Relaxed structures from a DFT study of InP (F-43m); in shear on (111) along [11-2]

They can include metastable forms, forms that only their symmetry keeps from distorting, and reference structures, such as a clean host or a free molecule. Many lattices were held, and may come from another functional.

The crystal (InP), relaxed in r2SCAN with its shear strain held at 1.4% and its other strains free:
{"group": "Cm", "cell": {"a": 7.201, "b": 4.185, "c": 4.201, "beta": 125.55}, "sites": [["In", "2a", 0.4997, 0.5, 0.9994], ["P", "2a", 0.2503, 0.5, 0.2506]]}

The crystal (InP), relaxed in r2SCAN with its shear strain held at 3.5% and its other strains free:
{"group": "Cm", "cell": {"a": 7.155, "b": 4.198, "c": 4.239, "beta": 126.02}, "sites": [["In", "2a", 0.4992, 0.5, 0.9986], ["P", "2a", 0.2508, 0.5, 0.2514]]}

The crystal (InP), relaxed in r2SCAN with its shear strain held at 7% and its other strains free:
{"group": "Cm", "cell": {"a": 7.081, "b": 4.222, "c": 4.3, "beta": 126.86}, "sites": [["In", "2a", 0.4984, 0.5, 0.9974], ["P", "2a", 0.2516, 0.5, 0.2526]]}

The crystal (InP), relaxed in r2SCAN with its shear strain held at 10.5% and its other strains free:
{"group": "Cm", "cell": {"a": 7.014, "b": 4.246, "c": 4.362, "beta": 127.81}, "sites": [["In", "2a", 0.4975, 0.5, 0.9964], ["P", "2a", 0.2525, 0.5, 0.2536]]}

The crystal (InP), relaxed in r2SCAN with its shear strain held at 14% and its other strains free:
{"group": "Cm", "cell": {"a": 6.954, "b": 4.272, "c": 4.424, "beta": 128.83}, "sites": [["In", "2a", 0.4967, 0.5, 0.9955], ["P", "2a", 0.2533, 0.5, 0.2545]]}

The crystal (InP), relaxed in r2SCAN with its shear strain held at 17.5% and its other strains free:
{"group": "Cm", "cell": {"a": 6.9, "b": 4.297, "c": 4.485, "beta": 129.93}, "sites": [["In", "2a", 0.4957, 0.5, 0.9947], ["P", "2a", 0.2543, 0.5, 0.2553]]}

The crystal (InP), relaxed in r2SCAN with its shear strain held at 21% and its other strains free:
{"group": "Cm", "cell": {"a": 6.85, "b": 4.322, "c": 4.546, "beta": 131.04}, "sites": [["In", "2a", 0.4947, 0.5, 0.9938], ["P", "2a", 0.2553, 0.5, 0.2562]]}

The crystal (InP), relaxed in r2SCAN with its shear strain held at 24.5% and its other strains free:
{"group": "Cm", "cell": {"a": 6.806, "b": 4.346, "c": 4.607, "beta": 132.19}, "sites": [["In", "2a", 0.4936, 0.5, 0.9929], ["P", "2a", 0.2564, 0.5, 0.2571]]}

The crystal (InP), relaxed in r2SCAN with its shear strain held at 28% and its other strains free:
{"group": "Cm", "cell": {"a": 6.766, "b": 4.367, "c": 4.668, "beta": 133.35}, "sites": [["In", "2a", 0.4922, 0.5, 0.9918], ["P", "2a", 0.2578, 0.5, 0.2582]]}

The crystal (InP), relaxed in r2SCAN with its shear strain held at 31.5% and its other strains free:
{"group": "Cm", "cell": {"a": 6.735, "b": 4.384, "c": 4.73, "beta": 134.54}, "sites": [["In", "2a", 0.4905, 0.5, 0.9904], ["P", "2a", 0.2595, 0.5, 0.2596]]}

The crystal (InP), relaxed in r2SCAN with its shear strain held at 35% and its other strains free:
{"group": "Cm", "cell": {"a": 6.693, "b": 4.397, "c": 4.683, "beta": 134.26}, "sites": [["In", "2a", 0.0002, 0, 0.0117], ["P", "2a", 0.4998, 0, 0.7383]]}

The crystal (InP), relaxed in r2SCAN with its shear strain held at 42% and its other strains free:
{"group": "Cm", "cell": {"a": 6.608, "b": 4.398, "c": 4.459, "beta": 131.83}, "sites": [["In", "2a", 0.0008, 0, 0.0197], ["P", "2a", 0.4992, 0, 0.7303]]}

The crystal (InP), relaxed in r2SCAN with its shear strain held at 45.5% and its other strains free:
{"group": "Cm", "cell": {"a": 6.575, "b": 4.388, "c": 4.353, "beta": 130.59}, "sites": [["In", "2a", 0.0012, 0, 0.0249], ["P", "2a", 0.4988, 0, 0.7251]]}

The crystal (InP), relaxed in r2SCAN with its shear strain held at 38.5% and its other strains free:
{"group": "Cm", "cell": {"a": 6.648, "b": 4.4, "c": 4.569, "beta": 133.05}, "sites": [["In", "2a", 0.0005, 0, 0.0154], ["P", "2a", 0.4995, 0, 0.7346]]}

The crystal (InP), relaxed in PBEsol with its shear strain held at 1.4% and its other strains free:
{"group": "Cm", "cell": {"a": 7.167, "b": 4.166, "c": 4.182, "beta": 125.55}, "sites": [["In", "2a", 0.4997, 0.5, 0.9994], ["P", "2a", 0.2503, 0.5, 0.2506]]}

The crystal (InP), relaxed in PBEsol with its shear strain held at 3.5% and its other strains free:
{"group": "Cm", "cell": {"a": 7.122, "b": 4.178, "c": 4.219, "beta": 126.02}, "sites": [["In", "2a", 0.4991, 0.5, 0.9985], ["P", "2a", 0.2509, 0.5, 0.2515]]}

The crystal (InP), relaxed in PBEsol with its shear strain held at 7% and its other strains free:
{"group": "Cm", "cell": {"a": 7.048, "b": 4.202, "c": 4.28, "beta": 126.86}, "sites": [["In", "2a", 0.4983, 0.5, 0.9973], ["P", "2a", 0.2517, 0.5, 0.2527]]}

The crystal (InP), relaxed in PBEsol with its shear strain held at 10.5% and its other strains free:
{"group": "Cm", "cell": {"a": 6.981, "b": 4.227, "c": 4.342, "beta": 127.81}, "sites": [["In", "2a", 0.4975, 0.5, 0.9963], ["P", "2a", 0.2525, 0.5, 0.2537]]}

The crystal (InP), relaxed in PBEsol with its shear strain held at 14% and its other strains free:
{"group": "Cm", "cell": {"a": 6.922, "b": 4.253, "c": 4.403, "beta": 128.85}, "sites": [["In", "2a", 0.4966, 0.5, 0.9954], ["P", "2a", 0.2534, 0.5, 0.2546]]}

The crystal (InP), relaxed in PBEsol with its shear strain held at 17.5% and its other strains free:
{"group": "Cm", "cell": {"a": 6.865, "b": 4.278, "c": 4.463, "beta": 129.92}, "sites": [["In", "2a", 0.4956, 0.5, 0.9946], ["P", "2a", 0.2544, 0.5, 0.2554]]}

The crystal (InP), relaxed in PBEsol with its shear strain held at 21% and its other strains free:
{"group": "Cm", "cell": {"a": 6.815, "b": 4.304, "c": 4.523, "beta": 131.05}, "sites": [["In", "2a", 0.4946, 0.5, 0.9937], ["P", "2a", 0.2554, 0.5, 0.2563]]}

The crystal (InP), relaxed in PBEsol with its shear strain held at 24.5% and its other strains free:
{"group": "Cm", "cell": {"a": 6.769, "b": 4.327, "c": 4.582, "beta": 132.19}, "sites": [["In", "2a", 0.4933, 0.5, 0.9927], ["P", "2a", 0.2567, 0.5, 0.2573]]}

The crystal (InP), relaxed in PBEsol with its shear strain held at 28% and its other strains free:
{"group": "Cm", "cell": {"a": 6.729, "b": 4.349, "c": 4.642, "beta": 133.37}, "sites": [["In", "2a", 0.4919, 0.5, 0.9915], ["P", "2a", 0.2581, 0.5, 0.2585]]}

The crystal (InP), relaxed in PBEsol with its shear strain held at 35% and its other strains free:
{"group": "Cm", "cell": {"a": 6.65, "b": 4.373, "c": 4.651, "beta": 134.25}, "sites": [["In", "2a", 0.0002, 0, 0.0134], ["P", "2a", 0.4998, 0, 0.7366]]}

The crystal (InP), relaxed in PBEsol with its shear strain held at 38.5% and its other strains free:
{"group": "Cm", "cell": {"a": 6.6, "b": 4.379, "c": 4.533, "beta": 133.03}, "sites": [["In", "2a", 0.0005, 0, 0.0171], ["P", "2a", 0.4995, 0, 0.7329]]}

The crystal (InP), relaxed in PBEsol with its shear strain held at 31.5% and its other strains free:
{"group": "Cm", "cell": {"a": 6.694, "b": 4.363, "c": 4.702, "beta": 134.55}, "sites": [["In", "2a", 0.4897, 0.5, 0.9896], ["P", "2a", 0.2603, 0.5, 0.2604]]}

The crystal (InP), relaxed in RPBE with its shear strain held at 1.4% and its other strains free:
{"group": "Cm", "cell": {"a": 7.336, "b": 4.263, "c": 4.28, "beta": 125.54}, "sites": [["In", "2a", 0.4997, 0.5, 0.9994], ["P", "2a", 0.2503, 0.5, 0.2506]]}

The crystal (InP), relaxed in RPBE with its shear strain held at 3.5% and its other strains free:
{"group": "Cm", "cell": {"a": 7.29, "b": 4.275, "c": 4.319, "beta": 126.01}, "sites": [["In", "2a", 0.4992, 0.5, 0.9987], ["P", "2a", 0.2508, 0.5, 0.2513]]}

The crystal (InP), relaxed in RPBE with its shear strain held at 7% and its other strains free:
{"group": "Cm", "cell": {"a": 7.215, "b": 4.298, "c": 4.383, "beta": 126.84}, "sites": [["In", "2a", 0.4985, 0.5, 0.9975], ["P", "2a", 0.2515, 0.5, 0.2525]]}

The crystal (InP), relaxed in RPBE with its shear strain held at 10.5% and its other strains free:
{"group": "Cm", "cell": {"a": 7.15, "b": 4.322, "c": 4.447, "beta": 127.79}, "sites": [["In", "2a", 0.4977, 0.5, 0.9966], ["P", "2a", 0.2523, 0.5, 0.2534]]}

The crystal (InP), relaxed in RPBE with its shear strain held at 14% and its other strains free:
{"group": "Cm", "cell": {"a": 7.089, "b": 4.346, "c": 4.511, "beta": 128.8}, "sites": [["In", "2a", 0.4969, 0.5, 0.9958], ["P", "2a", 0.2531, 0.5, 0.2542]]}

The crystal (InP), relaxed in RPBE with its shear strain held at 17.5% and its other strains free:
{"group": "Cm", "cell": {"a": 7.036, "b": 4.37, "c": 4.575, "beta": 129.86}, "sites": [["In", "2a", 0.4959, 0.5, 0.9949], ["P", "2a", 0.2541, 0.5, 0.2551]]}

The crystal (InP), relaxed in RPBE with its shear strain held at 21% and its other strains free:
{"group": "Cm", "cell": {"a": 6.988, "b": 4.393, "c": 4.638, "beta": 130.99}, "sites": [["In", "2a", 0.4949, 0.5, 0.9941], ["P", "2a", 0.2551, 0.5, 0.2559]]}

The crystal (InP), relaxed in RPBE with its shear strain held at 24.5% and its other strains free:
{"group": "Cm", "cell": {"a": 6.946, "b": 4.416, "c": 4.702, "beta": 132.14}, "sites": [["In", "2a", 0.4938, 0.5, 0.9932], ["P", "2a", 0.2562, 0.5, 0.2568]]}

The crystal (InP), relaxed in RPBE with its shear strain held at 28% and its other strains free:
{"group": "Cm", "cell": {"a": 6.91, "b": 4.435, "c": 4.765, "beta": 133.31}, "sites": [["In", "2a", 0.4924, 0.5, 0.9921], ["P", "2a", 0.2576, 0.5, 0.2579]]}

The crystal (InP), relaxed in RPBE with its shear strain held at 31.5% and its other strains free:
{"group": "Cm", "cell": {"a": 6.88, "b": 4.452, "c": 4.83, "beta": 134.51}, "sites": [["In", "2a", 0.4908, 0.5, 0.9907], ["P", "2a", 0.2592, 0.5, 0.2593]]}

The crystal (InP), relaxed in RPBE with its shear strain held at 35% and its other strains free:
{"group": "Cm", "cell": {"a": 6.839, "b": 4.465, "c": 4.789, "beta": 134.29}, "sites": [["In", "2a", 0.0002, 0, 0.0114], ["P", "2a", 0.4998, 0, 0.7386]]}

The crystal (InP), relaxed in RPBE with its shear strain held at 42% and its other strains free:
{"group": "Cm", "cell": {"a": 6.747, "b": 4.468, "c": 4.558, "beta": 131.82}, "sites": [["In", "2a", 0.0008, 0, 0.019], ["P", "2a", 0.4992, 0, 0.731]]}

The crystal (InP), relaxed in RPBE with its shear strain held at 45.5% and its other strains free:
{"group": "Cm", "cell": {"a": 6.708, "b": 4.46, "c": 4.448, "beta": 130.55}, "sites": [["In", "2a", 0.0012, 0, 0.0239], ["P", "2a", 0.4988, 0, 0.7261]]}

The crystal (InP), relaxed in RPBE with its shear strain held at 38.5% and its other strains free:
{"group": "Cm", "cell": {"a": 6.794, "b": 4.469, "c": 4.673, "beta": 133.08}, "sites": [["In", "2a", 0.0005, 0, 0.0147], ["P", "2a", 0.4995, 0, 0.7353]]}
